Relaxed surfaces of CaP2N2O6H6 (P21/c)

Miller indices refer to the conventional cell with roughly a = 10.3 Å, b = 5.3 Å, c = 11.8 Å, beta = 90.3°. A slab's termination, or an adsorbate's site, needn't be the most stable one. Unless it was free, the lattice is the bulk crystal's, which may come from another functional.

A (101) slab (8 Ca, 48 H, 16 N, 48 O and 16 P atoms), relaxed in r2SCAN+rVV10:
136
Lattice="5.2473 0 0 0 15.7783 0 0 0 32.8224" pbc="T T F"
O 4.593 7.39 7.623
H 1.539 7.367 8.046
H 2.135 8.85 8.386
N 2.148 7.88 8.694
P 3.91 7.331 8.931
H 4.424 0.236 8.993
O 4.629 13.051 9.401
O 1.942 15.549 9.413
O 3.662 5.938 9.507
H 1.708 7.833 9.627
O 1.353 2.206 9.793
H 1.76 12.512 9.889
N 4.697 0.436 9.953
Ca 2.637 3.995 9.962
O 4.297 8.348 9.977
H 2.067 14.136 10.066
P 1.199 0.767 10.238
H 4.16 1.23 10.322
N 2.227 13.172 10.509
H 4.435 15.381 10.524
P 4.002 12.934 10.735
H 4.133 6.139 11.237
O 1.379 5.152 11.338
O 3.902 2.908 11.41
O 4.069 11.554 11.389
H 1.752 13.161 11.421
Ca 5.168 9.606 11.634
O 1.236 0.555 11.741
O 1.301 7.685 11.661
O 4.27 14.068 11.716
N 4.467 6.212 12.218
P 1.009 6.323 12.225
H 1.056 3.742 12.414
H 1.145 2.05 12.519
H 4.054 7.069 12.633
H 4.146 5.387 12.764
P 4.222 2.757 12.885
N 0.737 2.917 12.946
H 3.751 11.757 13.019
O 1.227 10.681 13.226
O 3.971 8.718 13.332
O 3.987 1.383 13.451
Ca 0.068 15.174 13.467
O 1.287 13.204 13.566
O 3.725 3.917 13.722
O 1.386 6.103 13.67
H 1.038 3.001 13.943
N 3.429 11.84 14.011
P 1.652 11.847 14.099
H 1.095 9.328 14.333
H 3.785 12.725 14.424
H 1.137 7.641 14.499
H 3.786 11.049 14.569
P 4.223 8.47 14.802
N 0.752 8.521 14.896
H 3.685 1.496 15.148
O 1.156 0.628 15.18
O 3.868 7.073 15.253
O 4.066 14.27 15.257
Ca 2.631 5.093 15.42
O 1.358 3.132 15.61
O 1.408 11.618 15.577
O 3.774 9.574 15.719
H 1.073 8.631 15.88
N 3.361 1.612 16.133
P 1.579 1.727 16.125
H 1.547 14.969 16.122
H 1.49 13.29 16.297
H 3.757 2.488 16.525
H 3.701 0.809 16.701
P 3.668 14.052 16.697
N 1.886 14.167 16.689
H 4.175 7.147 16.943
O 1.473 6.204 17.103
O 3.84 4.16 17.245
O 3.889 12.646 17.213
Ca 2.617 10.685 17.402
O 1.181 1.508 17.565
O 1.379 8.706 17.569
O 4.091 15.15 17.642
H 1.562 14.282 17.674
N 4.495 7.258 17.926
P 1.024 7.308 18.02
H 1.462 4.729 18.253
H 4.11 8.138 18.323
H 1.463 3.053 18.399
H 4.152 6.451 18.489
P 3.595 3.932 18.723
N 1.818 3.938 18.811
H 4.21 12.777 18.88
O 1.523 11.862 19.1
O 3.862 9.676 19.153
O 3.96 2.574 19.257
Ca 5.18 0.605 19.355
O 1.26 14.395 19.372
O 1.276 7.06 19.491
O 4.021 5.097 19.597
H 1.496 4.021 19.804
N 4.51 12.861 19.876
P 1.025 13.021 19.937
H 1.101 10.391 20.058
H 1.193 8.709 20.189
H 4.103 13.728 20.303
H 4.192 12.037 20.408
P 4.238 9.456 20.598
N 0.78 9.566 20.604
O 0.977 1.71 21.107
O 4.011 15.223 21.081
Ca 0.079 6.173 21.188
O 3.947 8.093 21.161
H 3.495 2.617 21.402
O 1.179 4.224 21.433
O 1.346 12.87 21.412
O 3.869 10.626 21.484
H 1.114 9.639 21.586
P 1.246 2.845 22.088
H 0.812 0.398 22.298
N 3.021 2.607 22.313
H 1.088 14.548 22.5
P 4.048 15.011 22.584
H 3.181 1.643 22.756
O 0.95 7.431 22.846
H 3.487 3.266 22.934
Ca 2.61 11.784 22.86
N 0.55 15.342 22.87
O 3.894 13.572 23.029
H 3.54 7.946 23.195
O 1.586 9.84 23.315
O 3.305 0.23 23.409
O 0.618 2.728 23.421
H 0.823 15.542 23.83
P 1.337 8.447 23.892
N 3.099 7.898 24.128
H 3.112 6.928 24.436
H 3.708 8.411 24.776
O 0.654 8.388 25.199

A (100) slab (8 Ca, 48 H, 16 N, 48 O and 16 P atoms), relaxed in r2SCAN+rVV10:
136
Lattice="5.2473 0 0 0 11.9659 0 0 0 36.6065" pbc="T T F"
O 2.033 4.043 7.66
O 0.59 10.026 7.66
H 4.809 5.662 7.761
H 3.062 11.645 7.761
H 4.181 4.157 7.939
H 3.69 10.139 7.939
N 4.791 4.854 8.38
N 3.079 10.837 8.38
P 1.281 4.405 8.881
P 1.343 10.388 8.881
H 4.323 5.129 9.257
H 3.548 11.112 9.257
O 1.622 5.718 9.55
O 1.002 11.701 9.55
O 0.97 3.285 9.863
O 1.654 9.268 9.863
Ca 0.064 1.387 10.732
Ca 2.56 7.37 10.732
O 3.951 5.559 11.246
O 3.92 11.542 11.246
H 1.123 4.081 11.484
H 1.5 10.063 11.484
O 3.942 3.039 11.779
O 3.929 9.022 11.779
P 4.219 4.456 12.237
P 3.651 10.439 12.237
N 0.752 4.472 12.372
N 1.872 10.455 12.372
H 1.105 5.436 12.49
H 1.518 11.419 12.49
O 1.167 1.235 12.685
O 1.456 7.218 12.685
H 3.677 2.044 13.152
H 1.053 3.89 13.179
H 4.194 8.027 13.152
H 1.571 9.873 13.179
O 3.742 4.75 13.645
O 4.129 10.733 13.645
H 3.753 0.484 13.849
H 4.118 6.467 13.849
N 3.402 1.456 13.972
N 4.469 7.439 13.972
P 1.627 1.504 14.1
P 0.997 7.487 14.1
O 1.375 2.907 14.595
O 1.249 8.89 14.595
H 3.814 1.864 14.832
H 4.057 7.847 14.832
O 1.281 0.397 15.063
O 1.343 6.38 15.063
Ca 2.633 4.555 15.721
Ca 5.238 10.538 15.721
O 3.874 2.692 16.471
O 3.997 8.675 16.471
H 1.51 1.054 16.691
H 1.113 7.037 16.691
O 4.035 0.185 16.881
O 3.836 6.168 16.881
P 3.667 1.545 17.43
P 4.204 7.528 17.43
N 1.89 1.472 17.562
N 0.733 7.455 17.562
H 1.539 2.445 17.654
H 1.084 8.428 17.654
O 1.503 4.218 17.761
O 1.121 10.201 17.761
H 4.203 5.097 18.226
H 3.668 11.08 18.226
H 1.579 0.914 18.381
H 1.045 6.897 18.381
O 4.126 1.793 18.846
O 3.744 7.776 18.846
H 4.163 3.566 18.952
N 4.514 4.539 19.045
H 3.708 9.549 18.952
N 3.357 10.522 19.045
P 1.043 4.466 19.177
P 1.58 10.449 19.177
O 1.412 5.826 19.725
O 1.212 11.809 19.725
H 4.134 4.957 19.916
H 3.737 10.94 19.916
O 1.251 3.319 20.136
O 1.373 9.302 20.136
Ca 0.01 1.456 20.886
Ca 2.614 7.439 20.886
O 3.904 5.614 21.543
O 3.967 11.597 21.543
H 1.19 4.146 21.774
H 1.434 10.129 21.774
O 3.998 3.104 22.012
O 3.872 9.087 22.012
P 4.251 4.506 22.507
P 3.62 10.489 22.507
N 0.778 4.555 22.634
N 1.846 10.538 22.634
H 1.129 5.527 22.757
H 1.495 11.51 22.757
O 1.118 1.26 22.961
O 1.505 7.243 22.961
H 3.676 2.121 23.427
H 4.194 8.104 23.427
H 1.054 3.967 23.455
H 1.57 9.95 23.455
O 3.791 4.775 23.921
O 4.08 10.758 23.921
H 3.729 0.575 24.117
H 4.142 6.558 24.117
N 3.375 1.539 24.235
N 4.496 7.522 24.235
P 1.596 1.555 24.37
P 1.028 7.538 24.37
O 1.318 2.972 24.827
O 1.305 8.955 24.827
H 3.747 1.93 25.123
H 4.124 7.913 25.123
O 1.327 0.452 25.36
O 1.297 6.434 25.36
Ca 2.688 4.624 25.874
Ca 5.183 10.607 25.874
O 3.593 2.725 26.744
O 4.278 8.708 26.744
O 4.245 0.293 27.057
O 3.626 6.276 27.057
H 1.699 0.882 27.35
H 0.924 6.865 27.35
P 3.905 1.606 27.726
P 3.966 7.589 27.726
N 2.168 1.157 28.227
N 0.456 7.139 28.227
H 1.557 1.854 28.668
H 1.067 7.837 28.668
H 2.186 0.349 28.846
H 0.438 6.332 28.846
O 4.657 1.968 28.947
O 3.214 7.951 28.947

A (001) slab (4 Ca, 24 H, 8 N, 24 O and 8 P atoms), relaxed in r2SCAN+rVV10:
68
Lattice="5.2473 0 0 0 10.252 0 0 0 26.8617" pbc="T T F"
O 0.853 1.052 7.454
O 4.117 3.406 7.808
H 3.636 0.301 7.86
H 1.554 4.306 7.969
H 3.552 1.889 8.243
N 3.246 0.921 8.567
O 4.068 5.816 8.714
P 1.434 0.743 8.77
N 1.94 4.26 8.912
P 3.767 4.342 8.905
O 1.293 9.53 9.218
H 1.636 3.337 9.301
Ca 0.015 7.651 9.277
H 3.717 0.745 9.463
H 1.538 5.009 9.498
O 1.219 1.708 9.933
O 4.076 3.854 10.314
O 1.292 6.477 10.624
O 3.998 8.421 10.892
H 1.541 9.548 10.906
H 3.766 5.103 11.344
H 3.771 6.801 11.565
O 4.057 0.569 11.673
Ca 0.032 2.53 11.8
N 3.432 5.898 11.941
N 1.854 9.462 11.898
P 1.668 5.959 12.002
P 3.621 9.418 11.977
O 1.237 4.531 12.226
H 1.471 8.595 12.317
H 1.529 0.028 12.461
H 3.782 5.798 12.915
O 1.411 6.922 13.134
O 3.87 8.901 13.375
O 1.246 1.334 13.486
O 4.035 3.314 13.728
H 1.158 4.437 13.946
H 4.152 10.208 14.401
H 4.095 1.641 14.544
O 3.86 5.705 14.636
P 0.998 0.818 14.885
N 0.808 4.337 14.921
P 4.292 4.277 14.859
N 4.477 0.774 14.964
Ca 2.656 7.706 15.062
O 1.433 9.667 15.188
H 1.147 3.435 15.297
H 1.143 5.133 15.518
H 4.165 0.688 15.956
O 1.374 1.815 15.969
O 3.916 3.759 16.238
O 1.452 6.382 16.548
O 3.842 8.528 16.929
H 4.161 5.227 17.364
H 1.093 9.491 17.399
O 3.917 0.706 17.643
Ca 2.639 2.585 17.584
H 4.26 6.899 17.561
N 4.564 5.976 17.95
P 1.144 5.894 17.957
O 1.444 4.419 18.148
P 4.057 9.492 18.092
N 0.622 9.314 18.294
H 0.929 8.346 18.618
H 4.178 5.93 18.893
H 1.012 9.934 19.002
O 1.493 6.829 19.054
O 3.477 9.184 19.407

A (10-1) slab (8 Ca, 48 H, 16 N, 48 O and 16 P atoms), relaxed in r2SCAN+rVV10:
136
Lattice="5.2473 0 0 0 15.7359 0 0 0 32.6416" pbc="T T F"
H 3.268 8.013 6.797
H 3.252 6.708 7.794
N 3.157 7.722 7.764
H 2.17 7.947 8.054
O 0.479 7.97 8.117
O 4.171 9.929 8.696
O 1.486 0.023 8.781
P 4.491 8.458 8.798
H 3.864 15.068 9.062
O 3.673 2.386 9.508
H 4.076 0.825 9.694
Ca 5.135 11.682 9.725
N 4.322 15.532 9.846
H 1.103 2.895 9.865
P 0.858 15.179 9.982
O 4.157 7.819 10.128
O 0.844 13.649 10.067
H 3.86 15.215 10.709
N 0.674 2.754 10.781
P 4.12 3.026 10.778
O 4.022 4.529 10.867
O 1.08 10.327 10.919
H 0.9 1.769 11.049
O 1.182 0.075 11.335
H 3.608 8.968 11.299
O 3.799 12.24 11.442
H 1.1 3.397 11.466
Ca 5.102 6.347 11.633
H 3.569 10.589 11.844
H 0.954 13.35 11.888
O 3.691 2.294 12.046
N 3.278 9.611 12.05
O 1.136 8.161 12.238
P 1.508 9.622 12.176
O 3.661 14.502 12.602
P 4.041 13.055 12.702
O 1.105 4.768 12.773
N 0.577 13.069 12.812
H 3.688 9.336 12.961
H 0.913 12.114 13.056
Ca 2.472 0.642 13.261
H 3.624 3.455 13.287
O 1.265 10.4 13.448
O 3.884 6.794 13.458
H 0.909 13.75 13.525
H 3.589 5.072 13.813
H 1.371 7.603 13.84
O 1.255 2.52 13.977
P 1.495 4.008 14.019
N 3.271 4.111 14.025
O 3.614 12.352 13.966
N 1.732 7.332 14.779
P 3.498 7.474 14.752
O 3.717 8.966 14.768
O 1.297 14.968 14.787
H 3.631 3.817 14.954
H 1.421 6.369 15.018
H 3.98 13.54 15.24
O 3.717 1.088 15.296
O 1.079 4.681 15.31
Ca 2.481 10.899 15.396
H 1.372 8.01 15.478
H 4.015 15.188 15.667
H 1.313 2.041 15.776
N 4.328 14.227 15.934
O 3.95 6.732 15.984
O 1.237 12.767 16.032
P 0.864 14.233 16.035
P 3.487 1.804 16.606
O 3.861 3.269 16.61
N 1.704 1.809 16.708
O 1.326 9.305 16.657
H 3.937 13.996 16.865
H 1.391 0.848 16.975
Ca 5.105 5.138 17.245
H 3.996 8.026 17.164
O 3.703 11.355 17.332
O 1.093 14.949 17.346
H 1.356 2.496 17.402
H 4.045 9.667 17.624
H 1.007 12.219 17.688
O 3.921 1.068 17.854
O 1.094 7.071 17.874
P 0.875 8.562 17.889
N 4.355 8.704 17.863
N 0.647 11.925 18.617
P 4.119 12.029 18.623
O 0.991 3.685 18.675
O 3.878 13.517 18.664
H 3.995 8.434 18.801
H 0.966 10.964 18.829
H 3.532 2.286 19.117
O 3.888 5.637 19.194
O 1.26 9.242 19.184
H 1 12.581 19.354
Ca 5.095 15.394 19.38
H 3.536 3.923 19.586
H 1.064 6.701 19.68
N 3.2 2.968 19.829
P 1.417 2.982 19.94
O 3.729 11.269 19.869
O 1.037 1.534 20.04
O 3.759 7.875 20.403
P 4.132 6.415 20.465
N 0.655 6.426 20.592
O 1.067 13.742 20.596
H 3.577 2.686 20.754
H 0.946 5.448 20.798
Ca 2.478 9.69 21.009
O 1.176 3.797 21.2
H 3.724 12.64 21.176
O 3.806 0.226 21.306
H 0.984 7.069 21.343
H 3.524 14.268 21.593
O 3.703 5.709 21.723
O 1.399 11.508 21.775
H 1.237 0.822 21.932
P 1.496 13.011 21.863
N 3.298 13.283 21.861
O 1.533 8.218 22.514
O 3.467 2.387 22.574
P 3.481 0.857 22.66
N 1.698 0.505 22.795
H 3.726 13.142 22.777
Ca 2.512 4.355 22.916
H 1.453 15.212 22.947
O 1.05 13.65 23.133
H 1.241 0.969 23.58
P 1.868 7.579 23.843
O 4.11 0.278 23.861
O 1.548 6.107 23.946
O 3.103 8.067 24.525
H 4.793 8.089 24.587
H 0.629 9.329 24.847
N 0.533 8.315 24.877
H 0.644 8.024 25.845
